Relaxed structures from a DFT study of one HCl molecule in hydrogenated amorphous silicon carbide (SiC:H) with 42% H (modelled as Si40C44H60)

They can include metastable forms, forms that only their symmetry keeps from distorting, and reference structures, such as a clean host or a free molecule. Many lattices were held, and may come from another functional. Learned potentials proposed many of the starting structures, and made any amorphous part.

A cell of the film with one added HCl (44 C, 1 Cl, 61 H and 40 Si atoms), relaxed in r2SCAN+rVV10:
146
Lattice="11.5108 0.0147 0.3365 0.017 11.3964 0.351 0.337 0.3487 11.2962" pbc="T T T"
C 2.826 0.765 0.306
H 0.677 6.461 0.276
H 7.421 1.242 0.362
Si 1.064 1.439 0.465
H 10.359 3.743 0.502
H 2.81 4.307 0.511
H 6.628 8.033 0.519
C 3.789 3.824 0.602
H 8.915 6.181 0.594
C 8.013 0.485 0.923
C 11.12 0.293 1.016
Si 10.348 8.057 0.966
H 5.343 10.139 1.104
Si 9.595 1.457 1.256
H 6.918 5.337 1.425
C 9.427 6.551 1.492
H 4.022 3.722 1.665
H 10.172 5.781 1.749
Si 1.689 8.905 1.705
C 0.997 2.496 2.024
H 1.703 3.335 2.057
C 5.245 10.505 2.133
H 1.91 5.7 2.223
Si 6.718 0.156 2.288
H 4.717 6.684 2.278
Si 3.563 11.418 2.267
H 6.684 8.425 2.378
C 11.24 8.883 2.439
H 6.199 1.547 2.492
H 11.511 2.94 2.509
H 7.765 4.251 2.506
C 7.168 5.174 2.482
H 9.617 1.935 2.669
Si 2.324 7.04 2.713
H 8.268 8.985 2.758
Si 8.291 6.629 2.932
C 2.763 9.857 2.931
Si 11.02 10.658 2.879
H 6.236 4.981 3.008
H 3.768 2.251 3.102
C 4.193 7.189 3.104
C 7.473 8.308 3.129
Si 4.432 9.106 3.212
C 3.343 1.258 3.287
H 9.64 10.818 3.385
Si 1.492 1.455 3.559
H 11.437 4.985 3.805
C 0.644 11.154 4.026
H 3.832 0.866 4.187
C 1.245 7.72 4.192
Si 10.885 8.079 4.209
H 4.127 4.79 4.303
H 1.909 5.064 4.311
C 9.4 6.644 4.446
C 7.296 11.012 4.361
Si 1.811 9.681 4.501
H 8.332 11.325 4.498
H 6.674 0.231 4.694
H 0.649 3.419 4.655
H 8.589 3.705 4.734
Si 4.53 6.181 4.693
Si 6.934 9.201 4.722
H 6.48 4.778 4.931
Si 10.485 5.246 4.926
C 5.085 9.254 4.948
H 10.054 2.76 4.997
H 9.793 0.422 5.084
C 1.242 2.6 5.073
H 2.239 3.043 5.215
Si 1.615 6.204 5.206
C 9.533 3.675 5.295
C 6.293 5.763 5.373
H 4.818 8.289 5.408
H 4.537 0.341 5.819
Si 8.004 6.577 5.798
C 10.605 9.153 5.775
Si 11.015 11.029 5.769
C 3.217 6.603 6.073
C 7.583 8.315 6.273
H 5.99 5.511 6.404
C 11.503 5.921 6.407
C 2.533 9.81 6.398
Si 4.414 10.265 6.361
H 8.276 11.474 6.533
Si 0.597 2.124 6.787
H 3.446 5.867 6.861
Si 9.089 9.146 6.9
Si 11.416 7.783 6.992
Si 2.345 8.037 7.015
C 11.555 0.337 7.069
Si 9.198 3.771 7.125
C 8.471 5.533 7.359
C 8.489 10.894 7.434
H 8.153 2.796 7.538
H 5.41 7.142 7.525
Si 0.286 4.907 7.612
H 1.74 4.579 7.708
H 7.46 5.241 7.689
Si 6.404 8.219 7.734
H 3.803 0.411 7.927
C 5.513 9.853 7.872
Si 1.544 10.772 7.859
H 6.404 1.046 7.961
C 10.816 3.338 8.019
C 10.028 8.081 8.229
Si 6.901 11.033 8.433
Si 9.989 11.395 8.425
C 2.859 0.304 8.478
H 4.524 2.9 8.468
Si 2.181 2.056 8.585
Si 8.905 6.713 8.761
C 2.745 7.786 8.823
H 4.877 9.818 8.768
H 2.589 6.713 9.011
H 3.812 7.97 8.999
C 3.671 3.065 9.14
H 11.554 5.77 9.139
H 3.473 4.144 9.156
C 7.354 7.644 9.279
Si 10.432 9.427 9.448
C 0.666 10.049 9.416
C 9.942 0.884 9.682
Si 10.693 2.609 9.788
H 6.666 6.926 9.754
C 0.926 2.02 9.936
Cl 6.978 4.182 9.938
H 9.404 5.948 9.937
Si 1.716 8.692 10.1
C 7.261 10.643 10.209
H 6.377 3.097 10.392
H 11.515 6.98 10.488
H 4.818 11.05 10.467
Si 7.73 8.883 10.641
Si 3.363 11.191 10.605
H 6.403 11.003 10.777
Si 11.605 11.692 10.778
H 5.563 2.05 10.912
Si 4.134 2.578 10.919
C 0.531 7.55 10.918
C 9.521 9.394 11.113
Si 8.809 11.217 11.057
H 9.025 3.756 11.328
C 2.799 9.55 11.312
C 10.027 3.323 11.39
H 4.862 4.849 11.452
H 3.73 8.974 11.475

A cell of the film with one added HCl (44 C, 1 Cl, 61 H and 40 Si atoms), relaxed in r2SCAN+rVV10:
146
Lattice="11.5108 0.0147 0.3365 0.017 11.3964 0.351 0.337 0.3487 11.2962" pbc="T T T"
C 2.858 0.754 0.269
H 0.646 6.486 0.253
H 7.38 1.249 0.393
Si 1.101 1.459 0.427
H 10.188 3.826 0.448
H 6.614 8.08 0.53
H 8.883 6.201 0.612
C 4.73 3.233 0.757
C 8.001 0.499 0.935
C 11.123 0.333 1.002
Si 10.312 8.085 0.962
H 5.352 10.148 1.117
Si 9.583 1.489 1.238
H 4.007 3.866 1.279
H 5.265 2.642 1.507
H 6.855 5.403 1.451
C 9.399 6.577 1.505
Si 1.648 8.914 1.702
H 10.155 5.815 1.754
C 1.054 2.535 1.972
H 1.809 3.337 1.987
H 0.079 3.022 2.091
C 5.244 10.515 2.145
H 1.9 5.706 2.223
Si 3.56 11.429 2.247
Si 6.734 0.134 2.32
H 4.7 6.707 2.309
H 7.754 4.27 2.443
H 6.639 8.403 2.394
C 11.205 8.91 2.435
C 7.147 5.185 2.488
H 6.25 1.516 2.608
H 9.629 1.999 2.64
Si 2.304 7.053 2.707
H 8.218 8.985 2.765
Si 8.266 6.635 2.949
C 2.742 9.874 2.91
Si 11.003 10.694 2.862
H 6.236 4.957 3.034
H 3.765 2.258 3.097
C 4.165 7.208 3.126
C 7.431 8.301 3.141
Si 4.408 9.122 3.216
C 3.334 1.266 3.273
H 9.623 10.871 3.357
Si 1.488 1.487 3.532
H 11.383 4.974 3.816
C 0.621 11.19 4.009
H 3.815 0.861 4.171
C 1.214 7.746 4.186
Si 10.853 8.106 4.205
H 4.086 4.81 4.321
H 1.87 5.085 4.309
C 7.309 10.977 4.384
C 9.362 6.652 4.466
Si 1.789 9.721 4.478
H 8.353 11.26 4.518
H 0.606 3.434 4.628
H 6.705 0.218 4.713
Si 4.49 6.201 4.709
Si 6.901 9.187 4.738
H 8.534 3.721 4.763
Si 10.441 5.254 4.942
C 1.22 2.63 5.046
H 9.997 2.772 5.028
H 6.431 4.785 4.958
C 5.054 9.271 4.955
H 9.773 0.46 5.074
H 2.209 3.095 5.177
Si 1.576 6.226 5.198
C 9.476 3.687 5.327
C 6.25 5.773 5.398
H 4.768 8.312 5.417
H 4.525 0.367 5.818
Si 7.962 6.579 5.824
C 10.564 9.186 5.762
Si 10.993 11.064 5.757
C 3.171 6.636 6.075
C 7.548 8.317 6.291
H 5.944 5.526 6.429
C 11.467 5.946 6.405
C 2.504 9.857 6.377
Si 4.392 10.292 6.358
H 8.251 11.497 6.524
Si 0.593 2.159 6.771
H 3.393 5.916 6.878
Si 9.054 9.168 6.896
Si 11.371 7.813 6.972
Si 2.274 8.089 6.959
C 11.534 0.376 7.057
Si 9.17 3.791 7.16
C 8.427 5.542 7.402
C 8.466 10.917 7.424
H 8.136 2.829 7.64
Si 0.262 4.939 7.611
H 5.373 7.157 7.563
H 1.719 4.632 7.707
H 7.421 5.25 7.759
Si 6.375 8.236 7.753
Si 1.525 10.819 7.848
H 3.799 0.433 7.921
H 6.375 1.065 7.918
C 5.487 9.872 7.87
C 10.808 3.364 8.011
C 10.001 8.103 8.224
Si 6.878 11.06 8.422
Si 9.967 11.424 8.413
C 2.853 0.344 8.473
Si 2.181 2.103 8.588
H 4.348 3.461 8.557
Si 8.877 6.741 8.779
C 2.674 7.846 8.77
H 3.743 8.097 8.831
H 4.861 9.864 8.774
H 2.561 6.759 8.9
H 11.514 5.8 9.137
C 3.542 3.227 9.267
C 7.334 7.672 9.292
Si 10.403 9.458 9.435
C 0.636 10.087 9.396
H 3.074 4.177 9.559
C 9.922 0.908 9.672
Si 10.683 2.626 9.77
H 6.656 6.952 9.777
C 0.911 2.035 9.918
H 9.366 5.978 9.962
Si 1.65 8.717 10.083
H 3.889 7.116 10.156
C 7.236 10.68 10.201
H 5.523 1.674 10.274
H 11.445 6.986 10.488
H 4.769 10.876 10.452
Si 7.703 8.921 10.643
Si 3.338 11.165 10.594
Si 4.337 2.416 10.795
H 6.377 11.049 10.762
Si 11.586 11.719 10.767
C 0.48 7.563 10.898
Cl 4.45 6.419 11.094
C 9.498 9.427 11.103
Si 8.785 11.25 11.051
H 8.904 3.685 11.222
C 9.942 3.341 11.335
C 2.725 9.55 11.305
H 3.658 8.988 11.486
H 5.807 4.223 11.567

A cell of the film with one added HCl (44 C, 1 Cl, 61 H and 40 Si atoms), relaxed in r2SCAN+rVV10:
146
Lattice="11.5108 0.0147 0.3365 0.017 11.3964 0.351 0.337 0.3487 11.2962" pbc="T T T"
H 0.66 6.479 0.25
C 2.856 0.798 0.261
H 7.386 1.234 0.354
Si 1.089 1.472 0.421
H 10.177 3.822 0.429
H 6.614 8.048 0.512
C 4.102 3.766 0.554
H 3.162 4.324 0.618
H 8.923 6.186 0.587
C 8.002 0.492 0.908
C 11.126 0.332 0.988
Si 10.331 8.077 0.95
H 5.333 10.153 1.083
Si 9.581 1.482 1.218
H 6.981 5.256 1.403
C 9.427 6.561 1.487
H 4.474 3.599 1.57
H 10.186 5.805 1.74
Si 1.665 8.929 1.681
C 1.022 2.533 1.975
H 1.757 3.35 2.01
C 5.236 10.514 2.114
H 1.882 5.72 2.184
H 4.684 6.694 2.248
Si 3.557 11.441 2.231
Si 6.732 0.115 2.275
H 11.546 3.009 2.443
H 6.599 8.323 2.384
C 11.215 8.914 2.42
H 6.217 1.524 2.53
H 7.795 4.204 2.546
C 7.196 5.124 2.472
H 9.611 1.991 2.621
Si 2.293 7.06 2.684
H 8.174 8.953 2.689
Si 11.01 10.693 2.85
Si 8.285 6.607 2.923
C 2.745 9.882 2.903
H 6.245 4.948 2.97
H 3.74 2.279 3.075
C 4.16 7.208 3.071
C 7.418 8.259 3.106
Si 4.408 9.12 3.187
C 3.331 1.277 3.254
H 9.63 10.871 3.344
Si 1.48 1.481 3.523
H 11.398 4.974 3.801
C 0.627 11.181 4.001
H 6.031 2.174 4.053
H 3.807 0.885 4.161
C 1.221 7.738 4.168
Si 10.863 8.101 4.192
H 4.117 4.821 4.277
H 1.882 5.087 4.279
C 7.309 10.954 4.331
C 9.379 6.652 4.444
Si 1.793 9.702 4.476
H 8.347 11.249 4.482
H 0.636 3.442 4.623
H 6.699 0.154 4.685
Si 4.506 6.215 4.665
Si 6.907 9.164 4.701
H 8.549 3.72 4.752
H 6.464 4.87 4.859
Si 10.457 5.252 4.928
C 5.061 9.251 4.926
C 1.23 2.622 5.038
H 10.013 2.77 5.005
H 9.774 0.44 5.062
H 2.229 3.063 5.181
Si 1.591 6.221 5.181
Cl 6.023 2.497 5.318
C 9.495 3.686 5.307
C 6.269 5.832 5.334
H 4.78 8.288 5.383
Si 11 11.051 5.746
H 4.485 0.331 5.783
Si 7.976 6.595 5.796
C 10.583 9.174 5.759
C 3.19 6.62 6.049
H 5.963 5.519 6.347
C 7.566 8.329 6.269
Si 4.389 10.265 6.337
C 11.484 5.936 6.392
C 2.507 9.817 6.375
H 8.254 11.505 6.517
Si 0.591 2.145 6.755
H 3.424 5.878 6.829
Si 9.067 9.169 6.886
C 11.541 0.359 7.044
Si 11.39 7.798 6.977
Si 2.317 8.049 6.995
Si 9.175 3.786 7.136
C 8.426 5.538 7.368
C 8.469 10.92 7.415
H 5.388 7.153 7.508
H 8.143 2.826 7.625
Si 0.268 4.929 7.601
H 1.723 4.622 7.717
H 7.415 5.244 7.711
Si 6.379 8.232 7.722
Si 1.53 10.792 7.833
H 3.792 0.427 7.893
C 5.493 9.866 7.851
H 6.379 1.06 7.97
C 10.809 3.355 7.994
C 9.999 8.089 8.215
C 2.849 0.326 8.448
H 4.482 3.044 8.393
Si 6.88 11.05 8.417
Si 9.976 11.411 8.402
Si 2.181 2.083 8.552
H 4.855 9.836 8.746
Si 8.871 6.725 8.757
C 2.723 7.799 8.803
H 2.564 6.727 8.992
H 3.791 7.981 8.975
C 3.652 3.116 9.111
H 11.5 5.788 9.124
H 3.383 4.177 9.198
C 7.322 7.654 9.273
Si 10.415 9.442 9.427
C 0.651 10.068 9.39
C 9.935 0.895 9.661
H 6.635 6.934 9.749
Si 10.686 2.619 9.751
C 0.921 2.045 9.902
H 9.352 5.955 9.938
Si 1.696 8.711 10.077
C 7.246 10.655 10.192
H 4.803 11.011 10.427
H 11.492 7.003 10.468
Si 7.708 8.898 10.63
Si 3.357 11.206 10.575
H 5.639 1.974 10.683
Si 4.265 2.551 10.83
H 6.392 11.032 10.756
Si 11.602 11.713 10.752
C 0.511 7.57 10.898
Si 8.797 11.229 11.034
C 9.503 9.406 11.092
H 8.898 3.67 11.196
C 9.937 3.332 11.315
H 5.165 4.759 11.336
C 2.773 9.572 11.29
H 3.704 8.998 11.459

A cell of the film with one added HCl (44 C, 1 Cl, 61 H and 40 Si atoms), relaxed in r2SCAN+rVV10:
146
Lattice="11.5108 0.0147 0.3365 0.017 11.3964 0.351 0.337 0.3487 11.2962" pbc="T T T"
C 2.878 0.84 0.289
H 0.688 6.498 0.306
H 7.406 1.244 0.405
Si 1.101 1.462 0.472
H 10.227 3.808 0.485
H 6.63 8.081 0.58
H 8.891 6.252 0.663
C 8.024 0.492 0.947
H 2.721 4.364 0.871
C 11.146 0.314 1.025
Si 10.367 8.106 1
H 5.353 10.131 1.125
Si 9.609 1.468 1.264
C 9.47 6.602 1.527
H 7.358 4.777 1.712
H 10.234 5.826 1.695
Si 1.697 8.922 1.737
C 1.019 2.493 2.048
H 1.747 3.311 2.104
Cl 4.952 3.931 2.098
C 5.262 10.499 2.154
Si 6.766 0.087 2.311
H 5.663 2.842 2.28
H 1.867 5.712 2.286
H 4.702 6.672 2.342
Si 3.586 11.453 2.267
H 11.542 2.96 2.529
H 6.492 8.001 2.543
C 11.251 8.906 2.483
H 6.265 1.492 2.601
H 8.778 4.236 2.582
H 8.011 8.807 2.613
H 9.644 1.955 2.673
C 7.834 4.785 2.696
Si 2.307 7.05 2.757
C 2.771 9.883 2.946
Si 11.035 10.682 2.895
Si 8.432 6.533 3.033
H 3.747 2.231 3.236
C 4.17 7.182 3.159
C 7.375 8.099 3.18
Si 4.426 9.114 3.241
C 3.336 1.225 3.339
H 7.208 4.221 3.377
H 9.65 10.858 3.374
Si 1.49 1.444 3.583
H 11.464 4.958 3.902
C 0.638 11.157 4.054
H 3.789 0.777 4.231
C 1.257 7.744 4.241
Si 10.906 8.101 4.271
H 1.94 5.097 4.381
C 7.344 10.904 4.36
H 4.087 4.811 4.52
C 9.483 6.669 4.55
Si 1.823 9.702 4.524
H 8.38 11.199 4.519
H 0.673 3.43 4.658
Si 6.925 9.109 4.748
H 8.608 3.738 4.829
H 6.462 4.853 4.812
Si 4.524 6.208 4.772
Si 10.532 5.25 5.031
C 5.082 9.252 4.979
H 9.787 0.425 5.101
C 1.247 2.603 5.085
H 10.059 2.776 5.087
H 6.74 11.512 5.053
H 2.251 3.029 5.237
Si 1.642 6.239 5.271
C 9.544 3.691 5.395
C 6.31 5.778 5.374
H 4.768 8.301 5.441
C 10.608 9.167 5.829
Si 11.009 11.035 5.796
H 4.581 0.348 5.857
Si 8.021 6.566 5.862
C 3.227 6.659 6.146
C 7.587 8.297 6.325
H 6.017 5.395 6.367
C 2.538 9.84 6.415
Si 4.426 10.273 6.392
C 11.549 5.936 6.495
H 8.274 11.468 6.555
Si 0.594 2.127 6.793
H 3.453 5.919 6.931
Si 9.088 9.146 6.942
C 11.545 0.345 7.086
Si 11.424 7.803 7.057
Si 2.352 8.082 7.066
Si 9.21 3.783 7.215
C 8.456 5.529 7.445
C 8.486 10.895 7.46
H 5.43 7.11 7.574
H 8.175 2.814 7.682
Si 0.321 4.915 7.695
H 1.772 4.591 7.836
H 7.443 5.236 7.783
Si 6.405 8.206 7.782
H 3.787 0.366 7.932
C 5.515 9.841 7.904
Si 1.532 10.774 7.875
H 6.398 1.037 7.96
C 10.845 3.352 8.056
H 4.599 2.392 8.307
C 10.02 8.081 8.282
Si 9.989 11.402 8.447
C 2.848 0.269 8.49
Si 2.198 2.032 8.538
Si 6.901 11.031 8.456
H 3.869 3.967 8.685
Si 8.897 6.719 8.833
H 4.878 9.817 8.799
C 3.821 2.892 8.893
C 2.762 7.828 8.868
H 2.6 6.755 9.049
H 3.83 8.003 9.042
H 11.542 5.758 9.227
C 7.348 7.652 9.344
C 0.66 10.062 9.438
Si 10.428 9.44 9.485
C 9.963 0.898 9.701
Si 10.727 2.614 9.802
H 6.663 6.934 9.827
C 0.967 2.04 9.938
H 9.382 5.952 10.014
Si 1.731 8.731 10.136
C 7.268 10.667 10.235
H 2.363 4.537 10.548
H 11.529 7.028 10.518
H 4.829 11.056 10.462
Si 3.38 11.228 10.624
Si 7.728 8.91 10.692
Si 4.046 2.748 10.774
H 4 5.171 10.75
H 6.417 11.044 10.802
Si 11.63 11.706 10.79
C 0.547 7.592 10.952
H 5.506 2.663 11.071
C 3.281 4.438 11.143
Si 8.823 11.239 11.072
H 8.947 3.67 11.246
C 9.523 9.425 11.151
C 9.982 3.323 11.368
C 2.804 9.594 11.351
H 3.735 9.016 11.509

A cell of the film with one added HCl (44 C, 1 Cl, 61 H and 40 Si atoms), relaxed in r2SCAN+rVV10:
146
Lattice="11.2553 -0.079 0.1815 -0.0796 11.4437 -0.0946 0.1815 -0.0948 11.2771" pbc="T T T"
Si 0.402 6.78 0.041
C 0.792 2.993 0.053
H 6.092 7.767 0.108
C 2.009 5.896 0.345
C 6.628 2.822 0.37
C 1.694 0.093 0.609
H 9.588 5.565 0.575
H 1.775 8.853 0.687
H 3.257 3.567 0.883
Si 7.903 1.588 1.005
Si 1.914 4.184 0.989
H 2.708 6.462 0.97
H 4.342 9.995 1.008
C 9.374 2.812 1.088
H 4.453 1.694 1.209
H 6.396 3.511 1.197
Si 8.839 7.988 1.163
Si 11.017 11.254 1.205
H 7.639 5.776 1.34
Si 11.01 2.045 1.567
C 10.699 7.642 1.557
C 8.037 9.684 1.626
H 8.992 3.672 1.655
H 6.973 9.431 1.76
H 11.221 8.536 1.906
C 7.827 6.632 2.001
C 4.193 1.422 2.234
Si 2.377 0.742 2.26
H 6.849 7.013 2.309
H 10.681 6.959 2.42
H 5.413 10.382 2.499
C 7.41 0.964 2.773
C 0.873 1.861 2.828
H 4.022 4.197 2.779
C 1.478 4.636 2.783
H 0.426 4.977 2.758
H 8.332 6.258 2.901
Si 5.55 0.349 3.037
C 10.44 10.802 2.987
Si 8.499 10.892 3.035
H 2.075 5.513 3.054
Cl 3.926 7.806 3.27
Si 4.294 2.891 3.425
H 8.564 3.425 3.54
H 4.792 7.01 3.815
H 9.665 8.155 3.827
H 2.126 10.078 3.789
C 2.024 11.167 3.764
Si 1.44 3.182 3.921
Si 0.372 0.512 4.006
Si 7.551 2.422 3.953
Si 10.153 9.461 4.339
C 5.869 3.126 4.356
H 6.052 5.895 4.363
H 6.991 8.2 4.633
C 2.998 2.463 4.706
C 5.034 0.326 4.868
C 8.638 10.403 4.873
Si 3.159 0.582 5.122
H 9.8 4.698 5.114
H 3.281 5.424 5.139
H 5.218 10.78 5.152
Si 5.725 4.747 5.274
H 0.876 8.574 5.361
Si 5.863 1.791 5.721
C 7.81 1.863 5.726
Si 7.618 9.076 5.665
Si 0.096 3.089 5.751
H 10.218 6.646 5.804
C 11.203 9.008 5.833
C 10.968 1.08 5.93
C 3.942 4.978 5.897
Si 9.104 0.493 6.099
C 9.891 4.167 6.068
H 0.232 9.988 6.205
Si 3.238 3.284 6.337
Si 8.279 3.456 6.647
H 4.414 8.304 6.552
H 6.224 10.956 6.644
H 3.997 5.702 6.716
C 6.817 4.753 6.8
H 10.162 4.922 6.812
Si 10.212 7.707 6.84
C 6.562 9.949 6.836
C 2.575 0.261 6.944
H 2.509 8.987 6.914
C 1.472 3.079 7.103
C 8.41 8.106 7.141
C 4.788 2.364 7.173
Si 1.03 1.223 7.277
H 2.805 7.147 7.517
Si 5.243 8.992 7.573
Si 7.304 6.501 7.737
C 8.77 0.048 7.896
H 0.183 6.101 7.851
Si 2.633 10.095 7.877
H 8.656 2.943 7.987
H 1.252 3.617 8.035
Si 3.98 0.872 8.065
Si 5.783 3.693 8.094
Si 7.873 9.852 8.121
H 7.921 0.693 8.19
H 2.372 5.739 8.421
C 10.976 6.958 8.404
H 10.478 9.783 8.437
C 4.398 10.487 8.411
H 9.583 0.341 8.549
C 2.727 6.776 8.547
C 5.925 7.526 8.64
H 8.402 4.483 8.729
H 6.764 2.916 8.89
C 0.5 0.856 9.066
C 8.205 5.503 9.053
H 3.02 2.671 9.178
C 4.811 4.695 9.345
Si 4.467 6.534 9.314
Si 1.199 7.698 9.259
H 10.844 1.358 9.439
C 1.595 9.558 9.377
H 3.832 4.229 9.483
Si 11.262 10.452 9.509
C 3.309 1.707 9.619
H 10.158 3.071 9.583
Si 9.683 6.353 9.693
C 7.169 9.954 9.929
H 7.572 5.419 9.95
Si 5.356 10.587 10.021
H 9.286 8.611 10.087
Si 7.009 8.118 10.176
H 4.116 1.952 10.315
H 5.328 4.509 10.299
H 5.563 0.562 10.504
Si 1.711 1.372 10.5
C 8.812 7.743 10.543
H 2.627 5.758 10.627
H 4.38 6.897 10.74
H 7.299 3.311 10.861
Si 10.589 3.523 10.934
C 10.499 5.356 11.037
H 4.464 8.605 11.127
Si 2.437 9.858 11.079
C 10.271 10.352 11.077
H 5.874 2.351 11.241
C 4.289 9.683 11.236
H 10.423 9.289 11.293
Si 8.382 10.659 11.296

A cell of the film with one added HCl (44 C, 1 Cl, 61 H and 40 Si atoms), relaxed in r2SCAN+rVV10:
146
Lattice="11.2553 -0.079 0.1815 -0.0796 11.4437 -0.0946 0.1815 -0.0948 11.2771" pbc="T T T"
C 4.079 9.77 -0.006
C 0.748 2.965 0.089
Si 0.364 6.752 0.074
H 6.054 7.742 0.141
Si 8.163 10.731 0.056
C 6.586 2.8 0.41
C 1.969 5.851 0.356
C 1.656 0.07 0.649
H 9.549 5.543 0.611
H 1.768 8.834 0.737
H 3.215 3.53 0.918
H 2.705 6.401 0.95
Si 7.861 1.564 1.044
Si 1.873 4.148 1.023
H 4.325 10.006 1.037
C 9.333 2.789 1.126
H 4.417 1.665 1.248
H 6.356 3.488 1.239
Si 8.801 7.962 1.201
Si 10.978 11.23 1.245
H 7.577 5.766 1.363
Si 10.968 2.021 1.606
C 10.667 7.619 1.591
H 8.951 3.648 1.694
C 8.001 9.66 1.663
H 6.938 9.405 1.799
H 11.184 8.517 1.938
C 7.793 6.605 2.038
H 3.025 8.277 2.238
Si 2.338 0.722 2.302
C 4.156 1.395 2.273
H 6.827 6.985 2.386
H 10.649 6.94 2.457
H 5.375 10.356 2.546
C 7.371 0.939 2.812
H 3.987 4.17 2.805
C 1.446 4.614 2.814
H 0.399 4.972 2.793
C 0.833 1.84 2.866
H 8.317 6.204 2.915
C 10.403 10.78 3.026
Si 5.511 0.325 3.08
H 2.059 5.481 3.081
Si 8.461 10.869 3.073
Cl 3.758 7.813 3.195
Si 4.26 2.87 3.462
H 8.529 3.398 3.578
H 2.085 10.061 3.844
C 1.982 11.149 3.806
H 9.633 8.133 3.865
Si 0.332 0.493 4.046
Si 7.511 2.399 3.991
Si 1.403 3.163 3.957
C 5.831 3.102 4.395
H 6.037 5.875 4.396
Si 10.116 9.441 4.378
C 2.96 2.445 4.741
H 6.938 8.185 4.667
C 4.994 0.304 4.91
C 8.6 10.381 4.91
Si 3.12 0.566 5.161
H 9.757 4.679 5.152
H 3.26 5.417 5.17
H 5.175 10.759 5.197
Si 5.696 4.742 5.296
H 0.846 8.573 5.413
Si 7.576 9.052 5.697
Si 5.824 1.774 5.759
C 7.771 1.84 5.765
H 10.197 6.624 5.838
C 3.912 4.961 5.93
C 11.163 8.994 5.876
C 10.929 1.062 5.967
Si 11.313 2.993 5.968
Si 9.065 0.472 6.136
C 9.85 4.147 6.105
H 0.173 9.979 6.251
Si 3.202 3.272 6.37
H 4.373 8.29 6.581
Si 8.239 3.434 6.686
H 3.971 5.684 6.748
H 6.192 10.936 6.682
C 6.778 4.728 6.838
H 10.12 4.903 6.85
Si 10.175 7.685 6.875
C 6.527 9.928 6.873
C 2.535 0.242 6.982
H 2.467 8.968 6.953
C 1.435 3.061 7.138
C 4.748 2.347 7.21
C 8.371 8.078 7.17
Si 0.991 1.205 7.313
H 2.767 7.131 7.547
Si 5.206 8.972 7.605
Si 7.265 6.472 7.769
C 8.736 0.022 7.932
H 0.144 6.081 7.889
Si 2.596 10.077 7.914
H 8.62 2.921 8.026
Si 3.941 0.857 8.1
H 1.214 3.6 8.069
Si 5.745 3.674 8.13
H 7.888 0.667 8.229
Si 7.839 9.827 8.155
H 2.333 5.72 8.443
C 10.937 6.938 8.441
C 4.361 10.468 8.444
H 10.444 9.754 8.479
H 9.551 0.315 8.583
C 2.688 6.756 8.575
C 5.886 7.504 8.673
H 8.359 4.46 8.771
H 6.721 2.894 8.93
C 0.461 0.833 9.102
C 8.165 5.481 9.091
H 2.98 2.651 9.217
Si 4.426 6.515 9.345
Si 1.162 7.675 9.293
C 4.774 4.677 9.383
C 1.56 9.536 9.419
H 10.805 1.333 9.477
H 3.797 4.206 9.526
Si 11.224 10.429 9.549
H 10.114 3.046 9.62
C 3.27 1.686 9.657
Si 9.643 6.331 9.729
H 7.532 5.402 9.99
C 7.134 9.931 9.963
Si 5.327 10.573 10.047
H 9.249 8.589 10.124
Si 6.971 8.094 10.209
H 5.294 4.496 10.336
H 4.076 1.931 10.353
H 5.534 0.548 10.529
Si 1.67 1.349 10.535
H 2.556 5.692 10.625
C 8.775 7.721 10.579
H 4.331 6.889 10.768
H 7.257 3.289 10.902
Si 10.546 3.498 10.971
C 10.459 5.332 11.072
Si 2.409 9.848 11.11
C 10.234 10.329 11.116
H 4.445 8.598 11.166
H 5.832 2.33 11.282
H 10.384 9.266 11.331
